Relaxed structures: Cmcm BaPd(111) on Pm-3m NbRh3(100)

3 cells of BaPd(111) on 8 of NbRh3(100), with [11-2] along [010]; the film is strained by +3.2% and −1.2% in the plane and −0.9% along its normal. The learned potential PET-MAD placed the film on the substrate, for up to three pairs of terminations. DFT then relaxed up to 6 Å on each side of the interface, with the rest of the substrate held and the rest of the film rigid, and the same atoms of each slab alone.

The interface (24 Ba, 24 Nb, 24 Pd and 72 Rh atoms), relaxed in r2SCAN+rVV10:
144
Lattice="-7.7194 0 0 -3.8597 -15.4387 0 0 0 34.56" pbc="T T F"
Rh -7.717 -13.509 6.5
Rh -3.858 -13.509 6.5
Rh -9.647 -11.582 6.5
Rh -5.787 -11.582 6.5
Rh -7.718 -9.649 6.5
Rh -3.858 -9.649 6.5
Rh -9.647 -7.722 6.5
Rh -5.787 -7.722 6.5
Rh -7.718 -5.79 6.5
Rh -3.858 -5.79 6.5
Rh -5.787 -3.862 6.5
Rh -1.927 -3.862 6.5
Rh -7.718 -1.93 6.5
Rh -3.858 -1.93 6.5
Rh -5.787 -0.003 6.5
Rh -1.927 -0.003 6.5
Rh -9.649 -13.51 8.298
Rh -5.79 -13.51 8.298
Nb -7.719 -11.579 8.256
Nb -3.859 -11.579 8.256
Rh -9.649 -9.65 8.298
Rh -5.79 -9.65 8.298
Nb -7.719 -7.72 8.256
Nb -3.859 -7.72 8.256
Rh -5.79 -5.791 8.298
Rh -1.93 -5.791 8.298
Nb -7.719 -3.86 8.256
Nb -3.859 -3.86 8.256
Rh -5.79 -1.931 8.298
Rh -1.93 -1.931 8.298
Nb -3.859 0 8.256
Nb 0 0 8.256
Rh -7.719 -13.51 10.233
Rh -3.859 -13.51 10.233
Rh -9.65 -11.58 10.234
Rh -5.791 -11.58 10.234
Rh -7.719 -9.65 10.233
Rh -3.859 -9.65 10.233
Rh -5.79 -7.72 10.234
Rh -1.931 -7.72 10.234
Rh -7.719 -5.79 10.233
Rh -3.859 -5.79 10.233
Rh -5.79 -3.86 10.234
Rh -1.931 -3.86 10.234
Rh -7.719 -1.931 10.233
Rh -3.859 -1.931 10.233
Rh -5.791 -0.001 10.234
Rh -1.931 -0.001 10.234
Nb -7.726 -15.431 12.11
Nb -3.862 -15.434 12.107
Rh -9.654 -13.493 12.144
Rh -5.796 -13.504 12.148
Nb -7.722 -11.573 12.116
Nb -3.863 -11.569 12.136
Nb -7.712 -7.726 12.148
Nb -3.859 -7.723 12.123
Rh -5.781 -5.794 12.144
Nb -7.724 -3.865 12.107
Nb -3.855 -3.876 12.123
Rh -5.795 -1.931 12.14
Rh -1.931 -1.935 12.137
Rh -5.785 -9.651 12.155
Rh -9.649 -9.646 12.156
Rh -1.931 -5.8 12.156
Rh -9.67 -15.415 14.073
Rh -7.739 -13.501 14.115
Rh -3.887 -13.51 14.12
Rh -9.648 -11.587 14.108
Rh -5.811 -11.596 14.113
Rh -7.728 -9.661 14.107
Rh -3.844 -9.625 14.12
Rh -5.752 -7.712 14.074
Rh -1.94 -7.727 14.136
Rh -7.716 -5.786 14.088
Rh -3.844 -5.815 14.122
Rh -5.796 -3.853 14.083
Rh -1.925 -3.848 14.101
Rh -7.739 -1.928 14.1
Rh -3.856 -1.931 14.094
Rh -1.936 -0.013 14.09
Nb -3.846 -0.029 15.85
Nb -3.868 -11.58 15.873
Rh -5.786 -9.637 15.924
Nb -7.712 -7.695 15.874
Nb -7.706 -3.811 15.902
Nb -3.889 -3.85 15.854
Rh -5.811 -1.837 15.946
Nb -0.018 -0.007 15.898
Rh -5.868 -13.587 16.044
Nb -7.739 -11.627 15.976
Rh -9.649 -9.719 16.036
Rh -5.78 -5.793 15.963
Rh -1.915 -5.719 16.009
Rh -9.673 -13.537 16.053
Nb -3.809 -7.714 16.124
Rh -1.932 -1.932 16.11
Pd -4.18 -13.183 18.014
Pd -9.161 -7.733 17.982
Pd -4.273 -2.27 18.01
Pd -7.274 -2.34 18.1
Pd -6.983 -12.644 18.379
Ba -6.17 -9.612 18.604
Ba -9.432 -14.844 18.848
Ba -6.149 -5.509 18.801
Ba -2.177 -4.637 18.771
Ba -10.025 -10.715 18.963
Ba -1.87 -0.412 19.036
Pd -3.836 -7.511 19.083
Pd -7.619 -11.027 20.952
Pd -3.819 -5.644 21.244
Ba -5.137 -2.555 21.301
Pd -7.475 -0.318 21.345
Ba -5.069 -12.792 21.351
Ba -8.974 -7.687 21.358
Ba -5.009 -8.526 22.14
Pd -10.142 -10.607 22.232
Pd -6.459 -5.466 22.154
Ba -1.171 -3.338 22.211
Pd -2.517 -0.326 22.217
Ba -8.872 -13.667 22.27
Pd -6.445 -13.677 24.259
Pd -2.585 -8.531 24.259
Pd -6.445 -3.384 24.259
Ba -7.761 -10.61 24.477
Ba -3.901 -5.464 24.477
Ba -7.761 -0.318 24.477
Ba -3.853 -11.515 25.039
Ba -7.713 -6.369 25.039
Ba -3.853 -1.223 25.039
Pd -9.041 -13.603 25.377
Pd -5.182 -8.457 25.377
Pd -1.322 -3.311 25.377
Pd -9.156 -11.472 27.247
Pd -5.296 -6.326 27.247
Pd -1.437 -1.179 27.247
Ba -6.635 -13.55 27.506
Ba -2.775 -8.404 27.506
Ba -6.635 -3.257 27.506
Pd -4.168 -11.423 28
Pd -8.027 -6.277 28
Pd -4.168 -1.131 28
Ba -10.463 -14.453 28.17
Ba -6.604 -9.306 28.17
Ba -2.744 -4.16 28.17

The strained slab of Cmcm BaPd(111) alone (24 Ba and 24 Pd atoms), relaxed in r2SCAN+rVV10:
48
Lattice="-7.7194 0 0 -3.8597 -15.4387 0 0 0 23.04" pbc="T T F"
Ba -10.035 -14.951 6.574
Ba -6.176 -9.804 6.574
Ba -2.32 -4.658 6.575
Pd -4.812 -12.826 6.763
Pd -8.674 -7.679 6.763
Pd -4.817 -2.53 6.762
Ba -10.003 -10.702 7.287
Ba -6.146 -5.555 7.287
Ba -2.284 -0.409 7.288
Pd -7.497 -12.785 7.545
Pd -3.641 -7.641 7.545
Pd -7.503 -2.496 7.545
Pd -7.548 -10.631 9.415
Pd -3.691 -5.486 9.415
Pd -7.548 -0.339 9.413
Ba -5.059 -12.74 9.724
Ba -8.92 -7.594 9.723
Ba -5.061 -2.448 9.723
Ba -8.875 -13.631 10.309
Ba -5.017 -8.485 10.309
Ba -1.158 -3.338 10.309
Pd -10.189 -10.569 10.511
Pd -6.33 -5.423 10.511
Pd -2.467 -0.277 10.51
Pd -6.481 -13.662 12.513
Pd -2.622 -8.516 12.513
Pd -6.481 -3.37 12.513
Ba -7.798 -10.596 12.731
Ba -3.938 -5.449 12.731
Ba -0.078 -0.303 12.731
Ba -3.89 -11.501 13.293
Ba -7.749 -6.355 13.293
Ba -3.89 -1.208 13.293
Pd -9.078 -13.589 13.631
Pd -5.218 -8.443 13.631
Pd -1.359 -3.296 13.631
Pd -9.193 -11.457 15.501
Pd -5.333 -6.311 15.501
Pd -1.474 -1.165 15.501
Ba -6.672 -13.535 15.76
Ba -2.812 -8.389 15.76
Ba -6.672 -3.243 15.76
Pd -4.205 -11.409 16.254
Pd -8.064 -6.263 16.254
Pd -4.205 -1.116 16.254
Ba -10.5 -14.438 16.424
Ba -6.64 -9.292 16.424
Ba -2.781 -4.145 16.424

The interface (24 Ba, 24 Nb, 24 Pd and 72 Rh atoms), relaxed in r2SCAN+rVV10:
144
Lattice="-7.7194 0 0 -3.8597 -15.4387 0 0 0 34.56" pbc="T T F"
Rh -9.649 -13.509 6.633
Rh -5.789 -13.509 6.633
Rh -9.649 -9.649 6.633
Rh -5.789 -9.649 6.633
Rh -5.789 -5.79 6.633
Rh -1.93 -5.79 6.633
Rh -5.789 -1.93 6.633
Rh -1.93 -1.93 6.633
Nb -7.717 -11.58 6.679
Nb -3.857 -11.58 6.679
Nb -7.717 -7.72 6.679
Nb -3.857 -7.72 6.679
Nb -7.717 -3.86 6.679
Nb -3.857 -3.86 6.679
Nb -7.717 -0.001 6.679
Nb -3.857 -0.001 6.679
Rh -7.72 -13.511 8.491
Rh -3.86 -13.511 8.491
Rh -9.651 -11.579 8.492
Rh -5.791 -11.579 8.492
Rh -7.72 -9.651 8.491
Rh -3.86 -9.651 8.491
Rh -5.791 -7.719 8.492
Rh -1.932 -7.719 8.492
Rh -7.72 -5.791 8.491
Rh -3.86 -5.791 8.491
Rh -5.791 -3.86 8.492
Rh -1.932 -3.86 8.492
Rh -7.72 -1.931 8.491
Rh -3.86 -1.931 8.491
Rh -5.791 0 8.492
Rh -1.932 0 8.492
Rh -9.649 -13.509 10.441
Rh -5.789 -13.509 10.441
Rh -9.649 -9.649 10.441
Rh -5.789 -9.649 10.441
Rh -5.789 -5.79 10.441
Rh -1.929 -5.79 10.441
Rh -5.789 -1.93 10.441
Rh -1.929 -1.93 10.441
Nb -7.72 -11.579 10.479
Nb -3.86 -11.579 10.479
Nb -7.72 -7.719 10.479
Nb -3.86 -7.719 10.479
Nb -7.72 -3.859 10.479
Nb -3.86 -3.859 10.479
Nb -3.86 0.001 10.479
Nb -0.001 0.001 10.479
Rh -9.647 -15.432 12.344
Rh -5.793 -15.425 12.332
Rh -3.86 -13.498 12.35
Rh -3.859 -5.798 12.347
Rh -5.789 -3.873 12.33
Rh -1.933 -3.868 12.34
Rh -7.722 -1.928 12.335
Rh -3.862 -1.932 12.337
Rh -7.724 -13.505 12.361
Rh -9.652 -11.574 12.365
Rh -5.79 -11.577 12.363
Rh -7.719 -9.649 12.362
Rh -3.859 -9.647 12.371
Rh -5.789 -7.723 12.364
Rh -1.933 -7.721 12.363
Rh -7.722 -5.796 12.361
Rh -5.792 -1.953 14.227
Rh -1.939 -1.911 14.227
Nb -3.876 -15.424 14.306
Rh -9.668 -13.504 14.284
Rh -5.795 -13.502 14.286
Rh -9.648 -9.647 14.302
Rh -5.808 -9.648 14.287
Rh -5.785 -5.79 14.283
Rh -1.961 -5.794 14.289
Nb -7.716 -3.853 14.327
Nb -3.875 -3.885 14.317
Nb -7.726 -11.594 14.388
Nb -3.846 -11.582 14.428
Nb -7.737 -7.714 14.385
Nb -3.833 -7.712 14.415
Nb -3.844 -0.001 14.378
Rh -7.717 -1.915 16.036
Rh -5.789 -11.598 16.144
Rh -5.771 -7.689 16.124
Rh -7.736 -5.708 16.127
Rh -1.929 -3.771 16.092
Rh -3.861 -1.992 16.056
Rh -5.806 -0.08 16.074
Rh -7.728 -13.585 16.168
Rh -3.876 -13.576 16.163
Rh -9.6 -11.592 16.182
Rh -7.728 -9.644 16.163
Rh -3.859 -9.627 16.187
Rh -9.606 -7.706 16.206
Rh -3.868 -5.69 16.205
Rh -5.787 -3.838 16.163
Rh -1.874 -0.028 16.167
Pd -5.942 -9.61 18.128
Pd -9.801 -14.006 18.174
Pd -1.925 -5.298 18.169
Pd -4.432 -4.18 18.518
Ba -3.71 -0.905 18.541
Pd -4.798 -14.525 18.635
Ba -3.586 -11.509 18.618
Pd -8.778 -9.413 18.631
Ba -7.053 -6.707 18.634
Ba -7.58 -2.53 18.714
Ba -7.342 -12.348 18.821
Ba -3.583 -7.621 18.811
Pd -5.053 -2.614 20.87
Pd -8.931 -7.735 21.014
Pd -5.045 -12.899 21.061
Ba -10.239 -14.843 21.227
Ba -2.526 -4.57 21.204
Ba -6.378 -9.665 21.351
Ba -10.131 -10.582 22.029
Ba -6.288 -5.357 22.012
Pd -7.591 -2.358 22.05
Ba -2.394 -0.285 22.006
Pd -7.635 -12.678 22.099
Pd -3.805 -7.517 22.098
Pd -7.729 -10.572 24.106
Pd -3.87 -5.426 24.106
Pd -7.729 -0.279 24.106
Ba -5.186 -12.652 24.324
Ba -9.046 -7.505 24.324
Ba -5.186 -2.359 24.324
Ba -8.997 -13.557 24.886
Ba -5.138 -8.41 24.886
Ba -1.278 -3.264 24.886
Pd -10.326 -10.498 25.224
Pd -6.466 -5.352 25.224
Pd -2.607 -0.206 25.224
Pd -6.581 -13.513 27.094
Pd -2.721 -8.367 27.094
Pd -6.581 -3.221 27.094
Ba -7.92 -10.445 27.353
Ba -4.06 -5.298 27.353
Ba -0.2 -0.152 27.353
Pd -9.312 -13.465 27.847
Pd -5.452 -8.318 27.847
Pd -1.593 -3.172 27.847
Ba -4.029 -11.348 28.017
Ba -7.888 -6.201 28.017
Ba -4.029 -1.055 28.017
